Relaxed structures: R-3c Al2O3(0001) on P-3m1 Ge2As2Te5(0001)

3 cells of Al2O3(0001) on 4 of Ge2As2Te5(0001), with [1-100] along [11-20]; the film is strained by +0.0% and +0.0% in the plane and +0.1% along its normal. The learned potential PET-MAD placed the film on the substrate, for up to three pairs of terminations. DFT then relaxed up to 6 Å on each side of the interface, with the rest of the substrate held and the rest of the film rigid, and the same atoms of each slab alone.

The strained slab of R-3c Al2O3(0001) alone (48 Al and 72 O atoms), relaxed in r2SCAN+rVV10:
120
Lattice="8.222 0 0 -4.111 7.1205 0 0 0 28.8" pbc="T T F"
Al 1.379 2.368 6.674
Al -2.732 4.741 6.674
Al 1.379 7.114 6.674
O 1.34 0.688 6.829
O 6.964 0.799 6.829
O 4.056 0.868 6.829
O 5.451 3.062 6.829
O -0.055 3.241 6.829
O 2.853 3.173 6.829
O 1.34 5.435 6.829
O -1.258 5.547 6.829
O 4.056 5.615 6.829
Al -1.361 2.368 7.708
Al 2.75 4.741 7.708
Al -1.361 7.115 7.709
Al 4.12 2.368 7.972
Al 0.009 4.741 7.972
Al -4.102 7.115 7.973
O 2.748 1.471 8.978
O -0.081 1.631 8.978
O 5.583 1.627 8.978
O -1.363 3.844 8.978
O 1.472 4.001 8.977
O 4.03 4.004 8.978
O 2.748 6.218 8.978
O -2.639 6.374 8.978
O -0.081 6.378 8.978
Al 1.379 2.368 9.857
Al -2.731 4.741 9.857
Al 1.38 7.114 9.857
Al -1.361 2.367 10.308
Al 2.75 4.741 10.308
Al -1.361 7.114 10.308
O 4.23 0.721 11.158
O 6.751 0.722 11.158
O 1.379 0.912 11.157
O 0.119 3.095 11.158
O 2.64 3.096 11.158
O 5.49 3.285 11.157
O -1.471 5.469 11.158
O 4.23 5.468 11.158
O 1.379 5.659 11.157
Al 4.12 2.367 11.998
Al 0.01 4.741 11.998
Al -4.101 7.114 11.998
Al 1.38 2.367 12.48
Al -2.731 4.74 12.48
Al 1.38 7.114 12.48
O 0.009 1.449 13.321
O 2.86 1.638 13.319
O 5.382 1.64 13.319
O 4.12 3.823 13.321
O -1.251 4.011 13.319
O 1.271 4.013 13.319
O 0.009 6.196 13.321
O -2.84 6.387 13.319
O 2.86 6.385 13.319
Al -1.361 2.367 14.16
Al 2.75 4.74 14.16
Al -1.361 7.114 14.16
Al 4.12 2.367 14.641
Al 0.009 4.74 14.641
Al -4.102 7.114 14.641
O 1.489 0.721 15.48
O 4.011 0.722 15.481
O 6.861 0.912 15.48
O -0.1 3.096 15.481
O 5.6 3.095 15.48
O 2.75 3.285 15.48
O 1.489 5.468 15.48
O 4.011 5.469 15.481
O -1.361 5.659 15.48
Al 1.38 2.367 16.32
Al -2.731 4.741 16.32
Al 1.38 7.114 16.32
Al -1.361 2.367 16.803
Al 2.75 4.74 16.803
Al -1.361 7.114 16.803
O 5.49 1.449 17.643
O 0.119 1.638 17.641
O 2.641 1.64 17.642
O 1.379 3.823 17.643
O -1.47 4.013 17.642
O 4.23 4.011 17.641
O -2.732 6.196 17.643
O 0.119 6.385 17.641
O 2.641 6.387 17.642
Al 4.12 2.367 18.489
Al 0.009 4.74 18.489
Al -4.102 7.114 18.489
Al 1.38 2.366 18.944
Al -2.731 4.74 18.944
Al 1.38 7.113 18.944
O 1.289 0.733 19.82
O 6.952 0.73 19.82
O 4.123 0.889 19.819
O 2.841 3.103 19.82
O 5.4 3.107 19.82
O 0.012 3.262 19.819
O -1.27 5.477 19.82
O 1.289 5.48 19.82
O 4.123 5.636 19.819
Al -1.36 2.367 20.82
Al 2.751 4.741 20.82
Al -1.36 7.114 20.82
Al 4.121 2.367 21.085
Al 0.01 4.74 21.085
Al -4.101 7.114 21.085
O 2.813 1.494 21.966
O -0.093 1.563 21.968
O 5.531 1.671 21.967
O -1.298 3.867 21.966
O 4.018 3.937 21.968
O 1.42 4.045 21.967
O 2.813 6.24 21.966
O -0.093 6.31 21.968
O -2.691 6.418 21.967
Al 1.38 2.368 22.161
Al -2.731 4.741 22.161
Al 1.38 7.115 22.161
